Relaxed structures from a DFT study of a neutral C atom on Si's site in clean Si(001)-2×1, strained by −1.5% in its plane

They can include metastable forms, forms that only their symmetry keeps from distorting, and reference structures, such as a clean host or a free molecule. Many lattices were held, and may come from another functional. Learned potentials proposed many of the starting structures, and made any amorphous part.

A slab (1 C, 32 H and 223 Si atoms), relaxed in r2SCAN+rVV10 with the first 64 atoms held:
256
Lattice="15.1441 0 0 0 15.1441 0 0 0 32.5" pbc="T T F"
H 1.122 1.893 6
H 2.664 1.893 6
H 4.908 1.893 6
H 6.45 1.893 6
H 8.694 1.893 6
H 10.236 1.893 6
H 12.48 1.893 6
H 14.022 1.893 6
H 1.122 5.679 6
H 2.664 5.679 6
H 4.908 5.679 6
H 6.45 5.679 6
H 8.694 5.679 6
H 10.236 5.679 6
H 12.48 5.679 6
H 14.022 5.679 6
H 1.122 9.465 6
H 2.664 9.465 6
H 4.908 9.465 6
H 6.45 9.465 6
H 8.694 9.465 6
H 10.236 9.465 6
H 12.48 9.465 6
H 14.022 9.465 6
H 1.122 13.251 6
H 2.664 13.251 6
H 4.908 13.251 6
H 6.45 13.251 6
H 8.694 13.251 6
H 10.236 13.251 6
H 12.48 13.251 6
H 14.022 13.251 6
Si 0 1.893 6.98
Si 3.786 1.893 6.98
Si 7.572 1.893 6.98
Si 11.358 1.893 6.98
Si 0 5.679 6.98
Si 3.786 5.679 6.98
Si 7.572 5.679 6.98
Si 11.358 5.679 6.98
Si 0 9.465 6.98
Si 3.786 9.465 6.98
Si 7.572 9.465 6.98
Si 11.358 9.465 6.98
Si 0 13.251 6.98
Si 3.786 13.251 6.98
Si 7.572 13.251 6.98
Si 11.358 13.251 6.98
Si 0 0 8.354
Si 3.786 0 8.354
Si 7.572 0 8.354
Si 11.358 0 8.354
Si 0 3.786 8.354
Si 3.786 3.786 8.354
Si 7.572 3.786 8.354
Si 11.358 3.786 8.354
Si 0 7.572 8.354
Si 3.786 7.572 8.354
Si 7.572 7.572 8.354
Si 11.358 7.572 8.354
Si 0 11.358 8.354
Si 3.786 11.358 8.354
Si 7.572 11.358 8.354
Si 11.358 11.358 8.354
Si 1.893 0 9.718
Si 5.679 0 9.727
Si 9.465 0 9.719
Si 13.251 0 9.726
Si 1.893 3.786 9.719
Si 5.679 3.786 9.727
Si 9.465 3.786 9.72
Si 13.251 3.786 9.728
Si 1.893 7.572 9.72
Si 5.679 7.572 9.728
Si 9.465 7.572 9.72
Si 13.252 7.572 9.728
Si 1.893 11.357 9.719
Si 5.679 11.358 9.727
Si 9.465 11.358 9.72
Si 13.251 11.359 9.728
Si 1.893 1.893 11.086
Si 5.678 1.892 11.101
Si 9.465 1.893 11.088
Si 13.252 1.892 11.102
Si 1.893 5.678 11.088
Si 5.678 5.679 11.102
Si 9.465 5.679 11.089
Si 13.252 5.679 11.102
Si 1.893 9.465 11.089
Si 5.678 9.465 11.102
Si 9.465 9.465 11.089
Si 13.252 9.466 11.102
Si 1.893 13.251 11.086
Si 5.678 13.252 11.101
Si 9.465 13.252 11.087
Si 13.252 13.253 11.102
Si 0.01 1.891 12.466
Si 3.776 1.892 12.466
Si 7.579 1.892 12.466
Si 11.35 1.892 12.466
Si 0.009 5.678 12.469
Si 3.777 5.678 12.469
Si 7.579 5.678 12.467
Si 11.351 5.679 12.467
Si 0.009 9.466 12.469
Si 3.777 9.466 12.469
Si 7.579 9.465 12.467
Si 11.351 9.466 12.467
Si 0.011 13.253 12.466
Si 3.776 13.252 12.466
Si 7.579 13.252 12.465
Si 11.351 13.252 12.466
Si 0.018 0 13.841
Si 3.768 0 13.838
Si 7.581 -0.001 13.839
Si 11.342 0 13.84
Si 0.017 3.782 13.839
Si 3.774 3.783 13.84
Si 7.587 3.783 13.839
Si 11.349 3.784 13.839
Si 0.011 7.572 13.84
Si 3.769 7.572 13.841
Si 7.58 7.571 13.839
Si 11.343 7.573 13.839
Si 0.017 11.362 13.839
Si 3.774 11.361 13.84
Si 7.587 11.36 13.838
Si 11.35 11.361 13.839
Si 1.895 0 15.249
Si 5.671 0 15.183
Si 9.46 0 15.238
Si 13.253 0 15.179
Si 1.895 3.78 15.241
Si 5.681 3.781 15.184
Si 9.469 3.782 15.235
Si 13.257 3.781 15.185
Si 1.889 7.572 15.242
Si 5.674 7.572 15.186
Si 9.461 7.572 15.236
Si 13.248 7.572 15.185
Si 1.895 11.364 15.241
Si 5.681 11.362 15.184
Si 9.469 11.363 15.235
Si 13.257 11.363 15.184
Si 5.677 1.888 16.548
Si 13.257 1.885 16.546
Si 5.674 5.674 16.543
Si 13.253 5.675 16.543
Si 5.674 9.47 16.543
Si 13.253 9.469 16.543
Si 5.677 13.255 16.548
Si 13.257 13.259 16.546
Si 1.9 1.893 16.637
Si 9.465 1.891 16.624
Si 1.89 5.673 16.621
Si 9.461 5.675 16.615
Si 1.89 9.47 16.621
Si 9.462 9.469 16.615
Si 1.9 13.251 16.637
Si 9.465 13.253 16.624
Si 7.529 5.672 17.948
Si 11.396 5.67 17.945
Si 7.529 9.472 17.948
Si 11.396 9.473 17.945
Si 3.834 1.898 17.976
Si 7.531 1.886 17.958
Si 11.402 1.879 17.953
Si 15.106 1.888 17.965
Si 3.82 5.673 17.954
Si 15.103 5.676 17.959
Si 3.82 9.47 17.954
Si 15.103 9.468 17.959
Si 3.834 13.245 17.976
Si 7.531 13.259 17.958
Si 11.403 13.264 17.953
Si 15.106 13.257 17.965
Si 3.874 -0.001 19.344
Si 7.544 0 19.345
Si 11.434 -0.001 19.349
Si 15.106 0 19.349
Si 7.486 3.779 19.324
Si 11.403 3.771 19.313
Si 15.068 3.782 19.334
Si 3.852 7.572 19.312
Si 7.52 7.572 19.303
Si 11.432 7.572 19.299
Si 15.109 7.572 19.329
Si 7.485 11.366 19.324
Si 11.403 11.372 19.314
Si 15.068 11.362 19.334
Si 3.84 3.797 19.352
Si 3.84 11.347 19.352
Si 9.484 7.572 20.535
Si 1.924 0 20.596
Si 9.491 0 20.622
Si 9.445 3.734 20.554
Si 1.872 3.787 20.589
Si 1.918 7.572 20.588
Si 1.872 11.358 20.589
Si 9.445 11.41 20.554
Si 5.717 0 20.831
Si 13.272 0 20.839
Si 5.674 3.811 20.848
Si 13.221 3.776 20.812
Si 5.685 7.572 20.786
Si 13.263 7.573 20.793
Si 5.674 11.333 20.847
Si 13.221 11.368 20.812
Si 9.417 5.65 21.834
Si 9.418 9.494 21.833
Si 1.893 1.895 21.942
Si 1.895 5.678 21.939
Si 1.895 9.466 21.939
Si 1.893 13.249 21.942
Si 9.456 1.894 21.972
Si 9.456 13.25 21.972
Si 5.684 1.901 22.239
Si 13.262 5.685 22.205
Si 13.262 9.46 22.205
Si 5.684 13.243 22.239
Si 13.239 1.899 22.253
Si 5.714 5.727 22.252
Si 5.714 9.417 22.251
Si 13.239 13.245 22.253
Si 11.22 5.647 23.384
Si 11.219 9.499 23.384
Si 3.685 1.787 23.493
Si 11.246 1.775 23.538
Si 0.103 2.007 23.496
Si 7.661 2.051 23.525
Si 0.1 5.563 23.488
Si 3.695 5.8 23.487
Si 7.759 5.867 23.465
Si 3.695 9.345 23.486
Si 7.758 9.277 23.465
Si 0.101 9.579 23.488
Si 0.103 13.134 23.496
Si 7.66 13.091 23.526
Si 3.686 13.36 23.493
Si 11.246 13.37 23.537
C 8.366 7.572 23.993
Si 10.144 7.573 24.083
Si 2.805 3.796 24.232
Si 0.98 7.571 24.228
Si 2.806 11.35 24.231
Si 0.987 15.143 24.237
Si 8.533 -0.001 24.271
Si 10.263 3.734 24.251
Si 10.26 11.412 24.252
Si 8.074 3.953 24.928
Si 8.072 11.191 24.931
Si 3.2 0.001 24.983
Si 10.75 0 25.01
Si 0.589 3.789 24.988
Si 3.186 7.573 24.982
Si 0.591 11.354 24.988

A slab (1 C, 32 H and 223 Si atoms), relaxed in r2SCAN+rVV10 with the first 64 atoms held:
256
Lattice="15.1441 0 0 0 15.1441 0 0 0 32.5" pbc="T T F"
H 1.122 1.893 6
H 2.664 1.893 6
H 4.908 1.893 6
H 6.45 1.893 6
H 8.694 1.893 6
H 10.236 1.893 6
H 12.48 1.893 6
H 14.022 1.893 6
H 1.122 5.679 6
H 2.664 5.679 6
H 4.908 5.679 6
H 6.45 5.679 6
H 8.694 5.679 6
H 10.236 5.679 6
H 12.48 5.679 6
H 14.022 5.679 6
H 1.122 9.465 6
H 2.664 9.465 6
H 4.908 9.465 6
H 6.45 9.465 6
H 8.694 9.465 6
H 10.236 9.465 6
H 12.48 9.465 6
H 14.022 9.465 6
H 1.122 13.251 6
H 2.664 13.251 6
H 4.908 13.251 6
H 6.45 13.251 6
H 8.694 13.251 6
H 10.236 13.251 6
H 12.48 13.251 6
H 14.022 13.251 6
Si 0 1.893 6.98
Si 3.786 1.893 6.98
Si 7.572 1.893 6.98
Si 11.358 1.893 6.98
Si 0 5.679 6.98
Si 3.786 5.679 6.98
Si 7.572 5.679 6.98
Si 11.358 5.679 6.98
Si 0 9.465 6.98
Si 3.786 9.465 6.98
Si 7.572 9.465 6.98
Si 11.358 9.465 6.98
Si 0 13.251 6.98
Si 3.786 13.251 6.98
Si 7.572 13.251 6.98
Si 11.358 13.251 6.98
Si 0 0 8.354
Si 3.786 0 8.354
Si 7.572 0 8.354
Si 11.358 0 8.354
Si 0 3.786 8.354
Si 3.786 3.786 8.354
Si 7.572 3.786 8.354
Si 11.358 3.786 8.354
Si 0 7.572 8.354
Si 3.786 7.572 8.354
Si 7.572 7.572 8.354
Si 11.358 7.572 8.354
Si 0 11.358 8.354
Si 3.786 11.358 8.354
Si 7.572 11.358 8.354
Si 11.358 11.358 8.354
Si 1.893 0 9.719
Si 5.679 0 9.727
Si 9.465 0 9.719
Si 13.251 0 9.727
Si 1.893 3.786 9.719
Si 5.679 3.786 9.727
Si 9.465 3.786 9.72
Si 13.252 3.786 9.727
Si 1.893 7.572 9.72
Si 5.679 7.572 9.727
Si 9.465 7.572 9.72
Si 13.251 7.572 9.727
Si 1.893 11.358 9.719
Si 5.679 11.358 9.727
Si 9.465 11.358 9.72
Si 13.252 11.359 9.727
Si 1.893 1.894 11.086
Si 5.678 1.892 11.102
Si 9.465 1.893 11.088
Si 13.253 1.892 11.102
Si 1.893 5.679 11.088
Si 5.678 5.679 11.102
Si 9.465 5.679 11.088
Si 13.252 5.679 11.102
Si 1.893 9.466 11.088
Si 5.678 9.465 11.102
Si 9.465 9.466 11.088
Si 13.252 9.466 11.102
Si 1.893 13.25 11.086
Si 5.678 13.251 11.102
Si 9.465 13.251 11.088
Si 13.253 13.252 11.102
Si 0.011 1.892 12.467
Si 3.775 1.893 12.467
Si 7.579 1.892 12.467
Si 11.351 1.893 12.466
Si 0.009 5.678 12.468
Si 3.777 5.678 12.467
Si 7.579 5.678 12.467
Si 11.351 5.679 12.466
Si 0.009 9.466 12.468
Si 3.777 9.466 12.468
Si 7.579 9.466 12.467
Si 11.351 9.466 12.466
Si 0.01 13.251 12.467
Si 3.775 13.251 12.467
Si 7.579 13.252 12.467
Si 11.351 13.252 12.466
Si 0.025 0 13.841
Si 3.77 0 13.839
Si 7.587 0 13.84
Si 11.35 0.001 13.839
Si 0.01 3.784 13.841
Si 3.768 3.785 13.84
Si 7.58 3.784 13.839
Si 11.343 3.785 13.838
Si 0.017 7.572 13.839
Si 3.773 7.572 13.838
Si 7.587 7.572 13.838
Si 11.349 7.573 13.838
Si 0.01 11.359 13.84
Si 3.767 11.359 13.841
Si 7.58 11.359 13.839
Si 11.343 11.36 13.839
Si 5.676 0 15.179
Si 9.47 0 15.238
Si 13.263 0 15.179
Si 1.888 3.783 15.242
Si 5.673 3.784 15.185
Si 9.461 3.783 15.235
Si 13.247 3.784 15.186
Si 1.896 7.572 15.241
Si 5.68 7.572 15.181
Si 9.469 7.572 15.235
Si 13.257 7.572 15.183
Si 1.888 11.361 15.242
Si 5.672 11.36 15.186
Si 9.461 11.361 15.235
Si 13.247 11.359 15.186
Si 1.9 0 15.253
Si 5.672 1.888 16.544
Si 13.257 1.888 16.545
Si 5.673 5.68 16.543
Si 13.252 5.68 16.545
Si 5.674 9.464 16.543
Si 13.252 9.464 16.546
Si 5.672 13.257 16.544
Si 13.258 13.256 16.544
Si 1.896 1.897 16.638
Si 9.466 1.892 16.623
Si 1.888 5.677 16.623
Si 9.465 5.677 16.616
Si 1.888 9.467 16.624
Si 9.465 9.467 16.616
Si 1.896 13.247 16.638
Si 9.466 13.252 16.622
Si 7.526 1.883 17.949
Si 7.53 5.678 17.947
Si 7.53 9.467 17.947
Si 7.526 13.262 17.948
Si 3.831 1.898 17.974
Si 11.403 1.883 17.951
Si 15.104 1.896 17.968
Si 3.82 5.677 17.955
Si 11.396 5.678 17.951
Si 15.102 5.681 17.962
Si 3.82 9.467 17.956
Si 11.396 9.466 17.951
Si 15.102 9.464 17.962
Si 3.831 13.246 17.974
Si 15.104 13.249 17.968
Si 11.404 13.26 17.951
Si 3.828 0 19.343
Si 7.495 0 19.338
Si 11.391 0 19.339
Si 15.062 0 19.339
Si 3.879 3.799 19.348
Si 7.522 3.778 19.308
Si 11.457 3.779 19.313
Si 15.107 3.793 19.342
Si 3.802 7.572 19.321
Si 7.486 7.572 19.315
Si 11.384 7.571 19.323
Si 15.049 7.572 19.338
Si 3.878 11.346 19.348
Si 7.522 11.367 19.308
Si 11.457 11.365 19.313
Si 15.106 11.352 19.342
Si 9.491 3.735 20.521
Si 9.491 11.409 20.521
Si 1.868 0.001 20.591
Si 9.439 0 20.605
Si 1.923 3.789 20.592
Si 1.854 7.572 20.59
Si 9.427 7.571 20.574
Si 1.923 11.356 20.592
Si 5.661 0 20.828
Si 13.22 0 20.824
Si 5.727 3.806 20.836
Si 13.275 3.796 20.829
Si 5.637 7.572 20.788
Si 13.203 7.572 20.822
Si 5.727 11.339 20.836
Si 13.275 11.349 20.83
Si 9.478 9.528 21.849
Si 1.894 1.894 21.94
Si 9.472 1.899 21.935
Si 9.478 5.615 21.851
Si 1.89 5.682 21.943
Si 1.89 9.464 21.942
Si 9.471 13.244 21.935
Si 1.894 13.251 21.94
Si 5.688 1.904 22.234
Si 13.247 1.898 22.236
Si 5.702 5.721 22.245
Si 5.701 9.424 22.244
Si 5.687 13.24 22.234
Si 13.247 13.247 22.236
Si 13.225 5.691 22.254
Si 13.224 9.453 22.254
Si 0.103 1.783 23.491
Si 7.69 1.858 23.485
Si 3.689 2.009 23.489
Si 11.251 2.022 23.494
Si 11.192 5.545 23.48
Si 3.69 5.577 23.491
Si 0.093 5.792 23.498
Si 7.74 5.941 23.455
Si 7.74 9.204 23.453
Si 0.093 9.351 23.497
Si 3.69 9.569 23.49
Si 11.191 9.601 23.478
Si 3.689 13.137 23.49
Si 11.25 13.125 23.494
Si 7.69 13.286 23.487
Si 0.102 13.36 23.491
C 8.414 7.573 24.031
Si 10.212 7.573 24.101
Si 2.804 0.001 24.231
Si 10.38 0.002 24.216
Si 0.988 3.789 24.235
Si 2.788 7.573 24.237
Si 0.987 11.354 24.234
Si 8.569 3.899 24.287
Si 8.568 11.246 24.287
Si 8.172 0.001 24.93
Si 0.591 0 24.982
Si 3.205 3.791 24.98
Si 10.79 3.793 25.018
Si 0.579 7.572 24.993
Si 3.204 11.353 24.98
Si 10.79 11.353 25.017

A slab (1 C, 32 H and 223 Si atoms), relaxed in r2SCAN+rVV10 with the first 64 atoms held:
256
Lattice="15.1441 0 0 0 15.1441 0 0 0 32.5" pbc="T T F"
H 1.122 1.893 6
H 2.664 1.893 6
H 4.908 1.893 6
H 6.45 1.893 6
H 8.694 1.893 6
H 10.236 1.893 6
H 12.48 1.893 6
H 14.022 1.893 6
H 1.122 5.679 6
H 2.664 5.679 6
H 4.908 5.679 6
H 6.45 5.679 6
H 8.694 5.679 6
H 10.236 5.679 6
H 12.48 5.679 6
H 14.022 5.679 6
H 1.122 9.465 6
H 2.664 9.465 6
H 4.908 9.465 6
H 6.45 9.465 6
H 8.694 9.465 6
H 10.236 9.465 6
H 12.48 9.465 6
H 14.022 9.465 6
H 1.122 13.251 6
H 2.664 13.251 6
H 4.908 13.251 6
H 6.45 13.251 6
H 8.694 13.251 6
H 10.236 13.251 6
H 12.48 13.251 6
H 14.022 13.251 6
Si 0 1.893 6.98
Si 3.786 1.893 6.98
Si 7.572 1.893 6.98
Si 11.358 1.893 6.98
Si 0 5.679 6.98
Si 3.786 5.679 6.98
Si 7.572 5.679 6.98
Si 11.358 5.679 6.98
Si 0 9.465 6.98
Si 3.786 9.465 6.98
Si 7.572 9.465 6.98
Si 11.358 9.465 6.98
Si 0 13.251 6.98
Si 3.786 13.251 6.98
Si 7.572 13.251 6.98
Si 11.358 13.251 6.98
Si 0 0 8.354
Si 3.786 0 8.354
Si 7.572 0 8.354
Si 11.358 0 8.354
Si 0 3.786 8.354
Si 3.786 3.786 8.354
Si 7.572 3.786 8.354
Si 11.358 3.786 8.354
Si 0 7.572 8.354
Si 3.786 7.572 8.354
Si 7.572 7.572 8.354
Si 11.358 7.572 8.354
Si 0 11.358 8.354
Si 3.786 11.358 8.354
Si 7.572 11.358 8.354
Si 11.358 11.358 8.354
Si 1.892 -0.001 9.72
Si 5.679 0 9.727
Si 9.466 0 9.72
Si 13.252 0 9.727
Si 1.892 3.785 9.72
Si 5.679 3.786 9.727
Si 9.465 3.786 9.72
Si 13.251 3.786 9.727
Si 1.893 7.572 9.72
Si 5.679 7.572 9.727
Si 9.466 7.572 9.72
Si 13.252 7.572 9.727
Si 1.892 11.358 9.72
Si 5.679 11.358 9.727
Si 9.465 11.359 9.72
Si 13.252 11.359 9.727
Si 1.891 1.892 11.089
Si 5.679 1.892 11.102
Si 9.466 1.893 11.088
Si 13.252 1.893 11.101
Si 1.892 5.679 11.088
Si 5.679 5.679 11.101
Si 9.467 5.679 11.088
Si 13.253 5.679 11.101
Si 1.892 9.465 11.088
Si 5.679 9.466 11.101
Si 9.466 9.465 11.088
Si 13.252 9.465 11.1
Si 1.89 13.251 11.09
Si 5.679 13.252 11.102
Si 9.468 13.251 11.09
Si 13.255 13.252 11.103
Si 0.006 1.892 12.469
Si 3.777 1.892 12.466
Si 7.581 1.892 12.466
Si 11.353 1.893 12.467
Si 0.008 5.679 12.469
Si 3.777 5.679 12.466
Si 7.581 5.679 12.466
Si 11.353 5.679 12.467
Si 0.007 9.464 12.469
Si 3.777 9.466 12.466
Si 7.581 9.465 12.465
Si 11.353 9.465 12.466
Si 0.008 13.253 12.477
Si 3.776 13.251 12.465
Si 7.582 13.251 12.467
Si 11.356 13.251 12.468
Si 7.583 0 13.84
Si 11.348 0.001 13.839
Si 0.017 3.784 13.841
Si 3.776 3.786 13.838
Si 7.591 3.785 13.837
Si 11.353 3.786 13.839
Si 0.009 7.572 13.843
Si 3.769 7.573 13.838
Si 7.584 7.572 13.838
Si 11.346 7.572 13.839
Si 0.016 11.354 13.845
Si 3.774 11.359 13.838
Si 7.591 11.358 13.838
Si 11.356 11.357 13.838
Si 3.765 15.142 13.838
Si 0.007 0.005 13.851
Si 1.89 0.008 15.247
Si 13.244 0.002 15.2
Si 1.898 3.787 15.238
Si 5.684 3.784 15.18
Si 9.474 3.784 15.234
Si 13.258 3.783 15.19
Si 1.89 7.575 15.239
Si 5.675 7.573 15.181
Si 9.465 7.572 15.235
Si 13.247 7.569 15.192
Si 1.898 11.358 15.242
Si 5.682 11.358 15.179
Si 9.476 11.358 15.233
Si 13.256 11.35 15.195
Si 5.67 15.141 15.178
Si 9.468 15.142 15.235
Si 5.674 1.889 16.538
Si 5.681 5.677 16.538
Si 5.679 9.467 16.541
Si 5.675 13.25 16.54
Si 1.903 1.903 16.635
Si 9.475 1.89 16.616
Si 13.252 1.898 16.565
Si 1.893 5.681 16.619
Si 9.471 5.677 16.616
Si 13.253 5.674 16.554
Si 1.9 9.465 16.629
Si 9.475 9.467 16.615
Si 13.253 9.456 16.563
Si 9.472 13.249 16.619
Si 13.245 13.245 16.556
Si 1.879 13.254 16.622
Si 7.535 1.874 17.931
Si 3.828 5.686 17.949
Si 7.538 5.675 17.943
Si 7.541 9.472 17.937
Si 7.536 13.247 17.942
Si 3.814 13.261 17.942
Si 3.839 1.919 17.974
Si 11.392 1.898 17.975
Si 15.114 1.897 17.969
Si 11.396 5.669 17.962
Si 15.111 5.679 17.96
Si 3.835 9.466 17.964
Si 11.393 9.451 17.972
Si 15.116 9.464 17.968
Si 11.394 13.239 17.971
Si 15.095 13.25 17.97
Si 3.862 0.007 19.317
Si 15.102 0.002 19.341
Si 7.489 3.763 19.291
Si 15.081 3.793 19.341
Si 3.892 7.565 19.333
Si 7.553 7.578 19.297
Si 11.444 7.55 19.344
Si 15.136 7.568 19.338
Si 3.803 11.375 19.315
Si 7.485 11.359 19.316
Si 15.043 11.354 19.345
Si 7.542 15.133 19.314
Si 11.445 15.139 19.336
Si 3.851 3.822 19.354
Si 11.381 3.792 19.36
Si 11.379 11.34 19.35
Si 1.92 0.006 20.582
Si 9.396 3.73 20.59
Si 1.89 3.81 20.598
Si 9.482 7.494 20.585
Si 1.953 7.57 20.596
Si 9.414 11.31 20.597
Si 1.854 11.37 20.584
Si 9.493 15.094 20.577
Si 5.707 0.005 20.784
Si 13.275 0.004 20.836
Si 5.706 3.837 20.829
Si 13.233 3.781 20.817
Si 5.75 7.569 20.802
Si 13.3 7.577 20.809
Si 13.205 11.343 20.845
Si 5.635 11.391 20.782
Si 9.45 1.828 21.939
Si 1.898 1.903 21.924
Si 9.428 9.393 21.931
Si 1.883 9.475 21.926
Si 9.456 13.207 21.935
Si 1.886 13.262 21.939
Si 9.308 5.601 21.968
Si 2.013 5.69 21.971
Si 5.668 1.904 22.173
Si 13.288 5.683 22.203
Si 5.645 9.493 22.16
Si 13.238 13.249 22.247
Si 5.674 13.273 22.212
Si 13.248 1.904 22.255
Si 6.008 5.723 22.273
Si 13.228 9.438 22.263
C 7.76 5.767 23.163
Si 11.241 5.766 23.407
Si 3.695 1.799 23.456
Si 11.234 1.77 23.508
Si 0.123 2.014 23.49
Si 7.618 2.159 23.451
Si 0.16 5.571 23.49
Si 3.898 5.805 23.507
Si 11.194 9.299 23.496
Si 3.684 9.38 23.46
Si 7.593 9.541 23.454
Si 0.107 9.564 23.496
Si 0.097 13.141 23.5
Si 7.67 13.225 23.468
Si 3.686 13.387 23.481
Si 11.233 13.354 23.501
Si 8.394 7.395 23.927
Si 1.006 0.002 24.225
Si 8.526 0.16 24.236
Si 2.892 3.833 24.212
Si 10.326 3.816 24.152
Si 1.042 7.57 24.232
Si 10.346 11.334 24.219
Si 2.804 11.38 24.222
Si 8.027 4.269 24.522
Si 10.541 7.463 24.898
Si 8.131 11.358 24.926
Si 3.221 0.028 24.974
Si 10.741 0.002 24.998
Si 0.671 3.795 24.976
Si 3.268 7.591 24.957
Si 0.594 11.354 24.982
